Relaxed structures: Cmc21 MoP2(021) on R3m Sb2TeSe2(0001)

5 cells of MoP2(021) on 8 of Sb2TeSe2(0001), with [5-12] along [41-50]; the film is strained by +4.3% and −4.9% in the plane and +0.6% along its normal. The learned potential PET-MAD placed the film on the substrate, for up to three pairs of terminations. DFT then relaxed up to 6 Å on each side of the interface, with the rest of the substrate held and the rest of the film rigid, and the same atoms of each slab alone.

The strained slab of Cmc21 MoP2(021) alone (40 Mo and 80 P atoms), relaxed in r2SCAN+rVV10:
120
Lattice="-2.0567 10.6871 0 -10.2837 -3.5624 0 0 0 26.88" pbc="T T F"
P -9.914 -0.439 6.472
P -1.281 0.277 6.471
P -8.27 2.413 6.472
P -6.627 5.264 6.471
P -4.977 8.111 6.473
Mo -9.359 -2.66 7.28
Mo -7.712 0.191 7.278
Mo -6.067 3.042 7.281
Mo -4.422 5.889 7.279
Mo -2.775 8.742 7.279
Mo -3.273 -0.472 7.836
Mo -10.266 1.665 7.835
Mo -1.63 2.377 7.836
Mo -8.622 4.516 7.836
Mo -6.976 7.364 7.836
P -5.695 -0.975 7.924
P -4.05 1.875 7.924
P -11.043 4.012 7.924
P -2.404 4.726 7.924
P -9.397 6.863 7.924
P -8.519 -1.242 9.096
P -6.876 1.606 9.096
P -5.23 4.459 9.096
P -12.224 6.595 9.096
P -3.583 7.306 9.096
P -10.323 -0.203 9.411
P -1.685 0.51 9.41
P -8.678 2.647 9.411
P -7.033 5.497 9.41
P -5.387 8.347 9.411
P -5.667 -0.99 10.101
P -4.022 1.86 10.101
P -11.015 3.998 10.101
P -2.377 4.71 10.102
P -9.37 6.848 10.101
Mo -3.393 -0.404 10.922
Mo -10.386 1.733 10.922
Mo -1.747 2.445 10.922
Mo -8.74 4.583 10.922
Mo -7.095 7.433 10.922
Mo -7.649 -1.743 11.417
Mo -6.003 1.107 11.417
Mo -4.358 3.957 11.417
Mo -11.351 6.094 11.417
Mo -2.713 6.806 11.417
P -10.048 -2.259 11.739
P -8.403 0.59 11.738
P -6.758 3.44 11.739
P -5.112 6.29 11.738
P -3.467 9.14 11.739
P -2.573 1.017 12.834
P -9.566 3.154 12.834
P -0.927 3.867 12.834
P -7.92 6.004 12.834
P -6.275 8.854 12.834
P -6.044 -0.763 13.055
P -4.399 2.087 13.055
P -11.392 4.225 13.055
P -2.753 4.937 13.055
P -9.746 7.074 13.055
P -10.001 -2.285 13.885
P -8.355 0.565 13.885
P -6.71 3.415 13.885
P -5.065 6.265 13.885
P -3.419 9.115 13.885
Mo -7.733 -1.701 14.643
Mo -6.088 1.149 14.643
Mo -4.443 3.999 14.643
Mo -11.436 6.137 14.643
Mo -2.797 6.849 14.643
Mo -10.374 -0.165 15.142
Mo -1.736 0.548 15.142
Mo -8.729 2.685 15.142
Mo -7.083 5.535 15.142
Mo -5.438 8.385 15.142
P -4.127 0.015 15.469
P -11.12 2.152 15.469
P -2.482 2.865 15.469
P -9.475 5.002 15.469
P -7.829 7.852 15.469
P -6.948 -0.25 16.559
P -5.302 2.6 16.559
P -3.657 5.45 16.559
P -10.65 7.588 16.559
P -2.012 8.3 16.559
P -10.416 -2.045 16.826
P -8.77 0.805 16.826
P -7.125 3.655 16.826
P -5.48 6.505 16.826
P -3.834 9.354 16.826
P -4.058 -0.019 17.611
P -11.051 2.119 17.611
P -2.413 2.831 17.611
P -9.405 4.968 17.611
P -7.76 7.818 17.611
Mo -10.418 -0.145 18.406
Mo -1.78 0.567 18.406
Mo -8.773 2.705 18.406
Mo -7.127 5.554 18.406
Mo -5.482 8.404 18.406
Mo -6.083 -0.752 18.842
Mo -4.438 2.098 18.842
Mo -11.43 4.236 18.842
Mo -2.792 4.948 18.842
Mo -9.785 7.086 18.842
P -8.432 -1.292 19.075
P -6.787 1.558 19.075
P -5.141 4.408 19.075
P -12.134 6.545 19.075
P -3.496 7.258 19.075
P -4.249 0.091 20.27
P -11.242 2.228 20.27
P -2.604 2.941 20.27
P -9.597 5.078 20.27
P -7.952 7.928 20.27
P -9.387 1.154 20.366
P -0.748 1.867 20.366
P -7.741 4.004 20.366
P -6.096 6.854 20.366
P -4.451 9.704 20.366
